Relaxed surfaces of FeLi3N2 (Ibam)

Miller indices refer to the conventional cell with roughly a = 4.8 Å, b = 9.6 Å, c = 4.8 Å. A slab's termination, or an adsorbate's site, needn't be the most stable one. Unless it was free, the lattice is the bulk crystal's, which may come from another functional.

A (121) slab (16 Fe, 48 Li and 32 N atoms), relaxed in r2SCAN:
96
Lattice="8.9278 0 0 1.2916 8.9079 0 0 0 23.9237" pbc="T T F"
Li 6.607 1.276 7.024
Li 2.789 5.729 7.024
Li 0.955 0.347 7.113
Li 3.546 2.424 7.136
Li 6.064 4.801 7.113
Li 8.656 6.878 7.136
Fe 9.363 3.542 7.215
Fe 5.545 7.996 7.215
N 2.181 3.886 7.727
N 7.291 8.339 7.727
N 2.975 0.405 7.802
N 8.643 1.867 7.8
N 8.085 4.859 7.802
N 4.825 6.321 7.8
N 5.527 2.873 7.934
N 1.709 7.327 7.934
Li 4.832 1.004 8.511
Fe 7.358 3.17 8.45
Li 4.103 4.367 8.45
Li 1.014 5.458 8.511
Fe 3.54 7.624 8.45
Li 9.212 8.821 8.45
Li 1.756 2.03 8.61
Li 6.866 6.484 8.61
Li 2.94 0.565 9.899
Li 8.71 1.671 9.928
Fe 5.481 2.855 9.887
Li 2.233 4.023 9.851
Li 8.05 5.019 9.899
Li 4.892 6.125 9.928
Fe 1.663 7.309 9.887
Li 7.342 8.477 9.851
N 7.317 3.171 10.437
N 3.499 7.625 10.437
N 4.826 1.148 10.594
N 4.23 4.185 10.568
N 1.008 5.602 10.594
N 9.34 8.639 10.568
N 1.742 2.123 10.708
N 6.852 6.577 10.708
Li 9.276 3.627 11.233
Li 5.458 8.081 11.233
Li 1.026 0.252 11.274
Li 6.815 1.319 11.315
Fe 3.574 2.481 11.261
Li 6.136 4.706 11.274
Li 2.997 5.773 11.315
Fe 8.684 6.935 11.261
Li 7.371 3.275 12.609
Li 4.232 4.341 12.65
Li 3.553 7.729 12.609
Li 9.342 8.795 12.65
Li 4.91 0.967 12.691
Fe 1.684 2.113 12.663
Li 1.092 5.421 12.691
Fe 6.793 6.567 12.663
N 3.516 2.47 13.216
N 8.625 6.924 13.216
N 9.36 3.446 13.33
N 5.542 7.9 13.33
N 1.028 0.409 13.356
N 6.137 4.863 13.356
N 6.868 1.422 13.487
N 3.05 5.876 13.487
Fe 8.704 1.739 14.037
Li 5.476 2.923 13.995
Li 2.318 4.028 14.025
Fe 4.886 6.192 14.037
Li 1.658 7.377 13.995
Li 7.427 8.482 14.025
Li 3.025 0.57 14.073
Li 8.135 5.024 14.073
Li 3.502 2.563 15.314
Li 8.611 7.017 15.314
Li 9.354 3.589 15.413
Li 5.536 8.043 15.413
Li 1.155 0.226 15.473
Fe 6.827 1.423 15.473
Li 6.265 4.68 15.473
Fe 3.009 5.877 15.473
N 8.659 1.721 15.989
N 4.841 6.174 15.989
N 5.543 2.726 16.124
N 2.282 4.188 16.122
N 1.724 7.18 16.124
N 7.392 8.642 16.122
N 3.077 0.708 16.197
N 8.187 5.162 16.197
Fe 4.823 1.051 16.709
Fe 1.004 5.505 16.709
Li 1.712 2.17 16.788
Li 4.303 4.247 16.81
Li 6.821 6.624 16.788
Li 9.413 8.701 16.81
Li 7.579 3.318 16.9
Li 3.76 7.772 16.9

A (112) slab (12 Fe, 36 Li and 24 N atoms), relaxed in r2SCAN:
72
Lattice="5.8684 0 0 0.0364 9.001 0 0 0 26.637" pbc="T T F"
Li 5.586 3.737 6.475
N 0.372 2.049 7.253
Li 4.328 1.591 7.429
Li 5.074 7.205 7.49
Li 1.408 5.691 7.631
Li 2.041 2.772 7.667
N 5.383 5.268 7.685
Fe 0.416 0.623 8.283
Fe 3.807 4.85 8.355
N 4.678 8.894 8.415
N 3.555 3.137 8.846
Li 5.694 3.234 8.797
Li 2.866 7.902 8.787
N 2.559 5.848 9.236
Li 3.322 1.143 9.62
Li 0.157 5.546 9.678
N 1.365 0.117 9.768
Fe 2.341 4.102 10.129
Fe 5.412 8.525 10.188
N 0.577 3.634 10.593
Li 1.57 7.232 10.749
Li 4.506 2.938 10.756
Li 0.562 1.613 11.022
Li 3.567 6.078 11.042
N 5.438 6.853 11.095
N 4.448 0.768 11.423
Li 2.399 0.3 11.679
Li 5.345 4.893 11.837
N 3.291 4.115 11.887
Fe 1.491 3.535 12.279
Fe 4.462 8.018 12.285
N 2.636 7.399 12.56
Li 3.517 2.181 12.735
Li 0.628 6.689 12.863
N 1.464 1.738 13.018
Li 5.398 0.957 13.298
Li 2.503 5.445 13.308
N 0.569 4.663 13.587
Li 1.441 8.714 13.742
Li 4.384 4.22 13.87
N 5.302 8.003 14.045
Fe 0.542 2.866 14.326
Fe 3.476 7.385 14.321
N 4.611 2.286 14.719
Li 2.556 1.508 14.768
Li 5.502 6.101 14.926
N 3.453 5.633 15.183
N 2.5 8.549 15.51
Li 4.335 0.323 15.564
Li 1.471 4.789 15.583
Li 3.395 3.463 15.849
Li 0.5 8.17 15.857
N 1.456 2.767 16.012
Fe 2.526 6.878 16.417
Fe 5.561 2.299 16.477
N 0.668 6.284 16.837
Li 1.876 0.855 16.927
Li 4.58 5.258 16.986
N 5.343 0.554 17.369
Li 2.207 3.168 17.808
N 4.347 3.264 17.76
Li 5.072 7.501 17.819
N 3.26 6.508 18.191
Fe 4.095 1.551 18.251
Fe 1.617 5.779 18.322
N 2.519 1.133 18.921
Li 5.861 3.629 18.939
Li 0.626 0.71 18.975
Li 2.863 8.197 19.115
Li 3.573 4.81 19.178
N 1.661 4.352 19.353
Li 2.316 2.664 20.131

A (010) slab (12 Fe, 36 Li and 24 N atoms, net moment 2.4 μB), relaxed in r2SCAN with the first 32 atoms held:
72
Lattice="4.7575 0 0 0 9.6566 0 0 0 28.5088" pbc="T T F"
Li 1.189 2.408 11.86
Li 3.568 2.408 11.86
Li 1.189 7.236 11.86
Li 3.568 7.236 11.86
Li 1.189 4.823 12.034
Li 3.568 4.823 12.034
Li 1.189 9.651 12.034
Li 3.568 9.651 12.034
N 0 1.319 13.241
N 2.379 3.495 13.241
N 0 6.148 13.241
N 2.379 8.323 13.241
Fe 1.189 2.407 14.341
Fe 3.568 2.407 14.341
Li 1.189 4.821 14.341
Li 3.568 4.821 14.341
Fe 1.189 7.236 14.341
Fe 3.568 7.236 14.341
Li 1.189 9.65 14.341
Li 3.568 9.65 14.341
N 2.379 1.32 15.442
N 0 3.495 15.442
N 2.379 6.148 15.442
N 0 8.324 15.442
Li 1.189 4.82 16.649
Li 3.568 4.82 16.649
Li 1.189 9.648 16.649
Li 3.568 9.648 16.649
Li 1.189 2.407 16.823
Li 3.568 2.407 16.823
Li 1.189 7.235 16.823
Li 3.568 7.235 16.823
Li 1.218 0.476 7.198
Li 1.149 4.307 7.189
Li 3.531 5.316 7.185
Li 3.595 9.125 7.17
Li 1.182 7.228 7.347
Li 3.569 2.411 7.351
N 4.592 1.039 8.435
N 2.542 3.78 8.435
N 0.162 5.864 8.431
N 2.193 8.615 8.422
Li 1.189 2.413 9.341
Li 3.558 7.233 9.339
Fe 1.044 0.005 9.578
Li 3.567 2.409 9.605
Fe 1.334 4.824 9.569
Fe 3.713 4.825 9.571
Li 1.179 7.242 9.601
Fe 3.422 9.645 9.559
N 2.29 1.09 10.639
N 0.089 3.727 10.641
N 2.467 5.923 10.639
N 4.666 8.556 10.637
N 4.752 1.087 17.993
N 2.38 3.71 17.998
N 0.006 5.915 17.993
N 2.378 8.538 17.998
Fe 1.207 4.797 18.973
Fe 3.551 9.625 18.973
Fe 3.605 4.788 19.119
Fe 1.152 9.616 19.12
Li 1.303 2.379 19.284
Li 3.68 2.368 19.338
Li 1.077 7.197 19.339
Li 3.454 7.207 19.285
N 2.48 0.953 20.025
N 0.124 3.778 20.036
N 2.278 5.781 20.025
N 4.634 8.607 20.036
Li 1.256 4.718 21.303
Li 3.505 9.55 21.303

A (011) slab (12 Fe, 36 Li and 24 N atoms, net moment 0.1 μB), relaxed in r2SCAN with the first 28 atoms held:
72
Lattice="5.8684 0 0 -1.892 8.7999 0 0 0 26.472" pbc="T T F"
N 2.525 2.704 10.88
N -1.355 7.104 10.88
Li 0.468 2.44 11.331
Li 2.456 6.84 11.331
Li 5.484 0.175 11.408
Li 1.603 4.574 11.408
N -0.454 4.31 11.859
N 1.534 8.71 11.859
Fe 2.494 1.525 12.435
Li 3.488 3.725 12.435
Fe 4.482 5.925 12.435
Li -0.392 8.125 12.435
N 0.665 1.157 13.011
N 2.654 5.557 13.011
Li 4.519 0.61 13.539
Li -0.496 2.875 13.461
Li 0.639 5.01 13.539
Li 1.492 7.275 13.461
N 3.357 2.328 13.99
N -0.523 6.728 13.99
Fe 1.529 1.961 14.565
Li 2.523 4.161 14.565
Fe 3.517 6.361 14.565
Li -1.357 8.561 14.565
N 0.597 3.576 15.141
N 2.585 7.976 15.141
Li 4.408 3.311 15.592
Li 0.527 7.711 15.592
Li 3.403 8.636 6.02
Li 3.115 4.269 7.213
Li 2.298 1.626 7.273
Li -1.211 6.372 7.36
N 3.4 7.751 7.635
N 1.512 3.333 7.706
Li -0.42 2.716 7.872
Li 1.445 7.189 7.944
Fe 4.456 0.417 8.338
Fe 0.599 4.779 8.318
N 4.592 4.685 8.625
N 2.658 0.269 8.774
Li -1.158 8.454 9.091
Li 3.293 6.397 9.216
Li 1.361 1.994 9.289
Li 2.627 4.015 9.375
N 5.298 1.411 9.686
N 1.388 5.793 9.688
Li 4.554 3.274 10.212
Fe 3.457 1.13 10.326
Fe -0.463 5.529 10.289
Li 0.618 7.694 10.297
N 1.306 0.826 16.126
N 3.293 5.227 16.127
Li 5.154 0.464 16.477
Li 1.272 4.864 16.478
Fe 0.625 2.483 16.687
Fe 2.613 6.883 16.687
Li 2.924 1.31 17.166
Li -0.96 5.712 17.172
N 4.664 2.292 17.464
N 0.783 6.693 17.465
Li 3.141 4.063 17.813
Li -0.737 8.462 17.813
N 1.263 3.479 18.291
N 3.252 7.877 18.291
Fe -0.452 3.379 18.599
Fe 1.537 7.778 18.599
N 2.68 0.355 19.098
Li 4.669 0.955 19.077
N 4.666 4.755 19.1
Li 0.786 5.356 19.079
Li 1.925 2.085 19.511
Li 3.909 6.484 19.514
